Relaxed surfaces of Gd3Ni7B2 (P63/mmc)

Miller indices refer to the conventional cell with roughly a = 5.1 Å, c = 14.3 Å. A slab's termination, or an adsorbate's site, needn't be the most stable one. Unless it was free, the lattice is the bulk crystal's, which may come from another functional.

A (10-10) slab (8 B, 12 Gd and 28 Ni atoms, net moment 29 μB), relaxed in RPBE:
48
Lattice="5.1705 0 0 0 14.4956 0 0 0 22.843" pbc="T T F"
Gd 0 7.365 7.456
Gd 0 14.377 7.452
Gd 0 10.876 7.573
Ni 2.585 9.267 7.658
Ni 2.585 12.483 7.659
B 0 3.625 8.142
Ni 1.293 2.26 8.668
Ni 3.878 2.26 8.668
Ni 1.293 4.99 8.669
Ni 3.878 4.99 8.669
B 2.585 10.874 8.859
Ni 2.585 0.048 9.133
Ni 2.585 7.204 9.128
B 2.585 3.625 9.391
Ni 1.283 9.406 9.721
Ni 3.887 9.406 9.721
Ni 1.283 12.34 9.723
Ni 3.887 12.34 9.723
B 0 10.872 10.468
Gd 0 0.427 10.619
Gd 0 6.82 10.621
Ni 2.585 2.195 10.86
Ni 2.585 5.053 10.861
Gd 0 3.623 10.986
Gd 2.585 10.872 11.857
Ni 0 9.443 11.982
Ni 0 12.3 11.983
Gd 2.585 7.675 12.222
Gd 2.585 14.068 12.224
B 2.585 3.624 12.375
Ni 1.302 2.156 13.12
Ni 3.868 2.156 13.12
Ni 1.302 5.09 13.122
Ni 3.869 5.09 13.122
B 0 10.87 13.452
Ni 0 7.292 13.715
Ni 0 14.448 13.71
B 0 3.622 13.984
Ni 1.292 9.505 14.174
Ni 3.878 9.505 14.174
Ni 1.293 12.235 14.175
Ni 3.878 12.235 14.175
B 2.585 10.87 14.701
Ni 0 2.013 15.184
Ni 0 5.229 15.185
Gd 2.585 3.619 15.27
Gd 2.585 0.119 15.391
Gd 2.585 7.13 15.387

A (10-10) slab with O added as an adsorbate (16 B, 24 Gd, 56 Ni and 1 O atoms, net moment 57.5 μB), relaxed in RPBE with the first 48 atoms held:
97
Lattice="10.3411 0 0 0 14.4956 0 0 0 22.843" pbc="T T F"
Gd 0 7.365 6.206
Gd 5.171 7.365 6.206
Gd 0 14.377 6.202
Gd 5.171 14.377 6.202
Gd 0 10.876 6.323
Gd 5.171 10.876 6.323
Ni 2.585 9.267 6.408
Ni 7.756 9.267 6.408
Ni 2.585 12.483 6.409
Ni 7.756 12.483 6.409
B 0 3.625 6.892
B 5.171 3.625 6.892
Ni 1.293 2.26 7.418
Ni 3.878 2.26 7.418
Ni 6.463 2.26 7.418
Ni 9.049 2.26 7.418
Ni 1.293 4.99 7.419
Ni 3.878 4.99 7.419
Ni 6.463 4.99 7.419
Ni 9.048 4.99 7.419
B 2.585 10.874 7.609
B 7.756 10.874 7.609
Ni 2.585 0.048 7.883
Ni 7.756 0.048 7.883
Ni 2.585 7.204 7.878
Ni 7.756 7.204 7.878
B 2.585 3.625 8.141
B 7.756 3.625 8.141
Ni 1.283 9.406 8.471
Ni 3.887 9.406 8.471
Ni 6.454 9.406 8.471
Ni 9.058 9.406 8.471
Ni 1.283 12.34 8.473
Ni 3.887 12.34 8.473
Ni 6.454 12.34 8.473
Ni 9.058 12.34 8.473
B 0 10.872 9.218
B 5.171 10.872 9.218
Gd 0 0.427 9.369
Gd 5.171 0.427 9.369
Gd 0 6.82 9.371
Gd 5.171 6.82 9.371
Ni 2.585 2.195 9.61
Ni 7.756 2.195 9.61
Ni 2.585 5.053 9.611
Ni 7.756 5.053 9.611
Gd 0 3.623 9.736
Gd 5.171 3.623 9.736
Gd 2.583 10.89 10.609
Gd 7.756 10.869 10.607
Ni 0.002 9.444 10.732
Ni 5.168 9.436 10.725
Ni 0.001 12.293 10.739
Ni 5.173 12.301 10.732
Gd 2.582 7.68 10.962
Gd 7.756 7.674 10.968
Gd 7.758 14.065 10.954
B 2.585 3.628 11.136
B 7.756 3.628 11.119
Gd 2.573 14.107 11.094
Ni 1.252 2.197 11.803
Ni 6.472 2.167 11.842
Ni 3.873 2.183 11.884
Ni 9.025 2.154 11.908
Ni 1.298 5.072 11.883
Ni 3.869 5.07 11.888
Ni 6.47 5.091 11.869
Ni 9.033 5.09 11.866
B 0.008 10.87 12.21
B 5.173 10.853 12.191
Ni 10.339 7.294 12.444
Ni 10.276 14.431 12.36
Ni 5.166 7.284 12.465
Ni 5.196 14.442 12.454
B 5.168 3.622 12.752
B 10.322 3.612 12.756
Ni 1.294 9.498 12.924
Ni 3.873 9.499 12.92
Ni 6.459 9.494 12.923
Ni 9.051 9.501 12.922
Ni 1.284 12.241 12.943
Ni 3.893 12.202 12.921
Ni 6.458 12.218 12.928
Ni 9.039 12.22 12.92
B 2.579 10.871 13.457
B 7.752 10.857 13.453
Ni 0.035 1.952 13.929
Ni 5.25 1.985 13.928
Ni 5.2 5.232 13.944
Ni 10.321 5.255 13.915
Gd 7.763 3.609 14.016
Gd 7.636 0.109 14.112
Gd 2.555 3.52 14.147
Gd 2.616 7.09 14.11
Gd 7.737 7.125 14.135
Gd 2.846 0.072 14.434
O 1.655 1.718 15.035

A (10-10) slab (16 B, 24 Gd and 56 Ni atoms, net moment 58.1 μB), relaxed in RPBE with the first 48 atoms held:
96
Lattice="10.3411 0 0 0 14.4956 0 0 0 22.843" pbc="T T F"
Gd 0 7.365 6.206
Gd 5.171 7.365 6.206
Gd 0 14.377 6.202
Gd 5.171 14.377 6.202
Gd 0 10.876 6.323
Gd 5.171 10.876 6.323
Ni 2.585 9.267 6.408
Ni 7.756 9.267 6.408
Ni 2.585 12.483 6.409
Ni 7.756 12.483 6.409
B 0 3.625 6.892
B 5.171 3.625 6.892
Ni 1.293 2.26 7.418
Ni 3.878 2.26 7.418
Ni 6.463 2.26 7.418
Ni 9.049 2.26 7.418
Ni 1.293 4.99 7.419
Ni 3.878 4.99 7.419
Ni 6.463 4.99 7.419
Ni 9.048 4.99 7.419
B 2.585 10.874 7.609
B 7.756 10.874 7.609
Ni 2.585 0.048 7.883
Ni 7.756 0.048 7.883
Ni 2.585 7.204 7.878
Ni 7.756 7.204 7.878
B 2.585 3.625 8.141
B 7.756 3.625 8.141
Ni 1.283 9.406 8.471
Ni 3.887 9.406 8.471
Ni 6.454 9.406 8.471
Ni 9.058 9.406 8.471
Ni 1.283 12.34 8.473
Ni 3.887 12.34 8.473
Ni 6.454 12.34 8.473
Ni 9.058 12.34 8.473
B 0 10.872 9.218
B 5.171 10.872 9.218
Gd 0 0.427 9.369
Gd 5.171 0.427 9.369
Gd 0 6.82 9.371
Gd 5.171 6.82 9.371
Ni 2.585 2.195 9.61
Ni 7.756 2.195 9.61
Ni 2.585 5.053 9.611
Ni 7.756 5.053 9.611
Gd 0 3.623 9.736
Gd 5.171 3.623 9.736
Gd 2.584 10.871 10.607
Gd 7.756 10.872 10.607
Ni -0.001 9.442 10.732
Ni 5.17 9.444 10.732
Ni 0 12.3 10.733
Ni 5.17 12.3 10.733
Gd 2.585 7.675 10.971
Gd 7.756 7.676 10.971
Gd 2.584 14.066 10.969
Gd 7.757 14.067 10.972
B 2.584 3.624 11.126
B 7.756 3.623 11.126
Ni 1.302 2.155 11.872
Ni 3.869 2.157 11.87
Ni 6.472 2.157 11.87
Ni 9.039 2.154 11.871
Ni 1.302 5.092 11.872
Ni 3.869 5.089 11.872
Ni 6.472 5.088 11.873
Ni 9.039 5.092 11.872
B 5.169 10.872 12.202
B 10.338 10.87 12.203
Ni -0.001 7.292 12.464
Ni 5.17 7.291 12.468
Ni 0 14.449 12.458
Ni 5.169 14.449 12.461
B 0 3.625 12.733
B 5.172 3.62 12.734
Ni 1.291 9.505 12.925
Ni 3.878 9.507 12.926
Ni 6.461 9.506 12.926
Ni 9.047 9.504 12.926
Ni 1.29 12.234 12.924
Ni 3.876 12.238 12.925
Ni 6.462 12.237 12.926
Ni 9.048 12.236 12.925
B 2.584 10.872 13.449
B 7.754 10.871 13.451
Ni 5.171 2.012 13.936
Ni 10.34 2.015 13.932
Ni -0.001 5.231 13.934
Ni 5.17 5.228 13.937
Gd 2.587 3.622 14.02
Gd 7.758 3.619 14.021
Gd 2.579 0.12 14.136
Gd 7.741 0.119 14.14
Gd 2.59 7.133 14.137
Gd 7.743 7.131 14.136
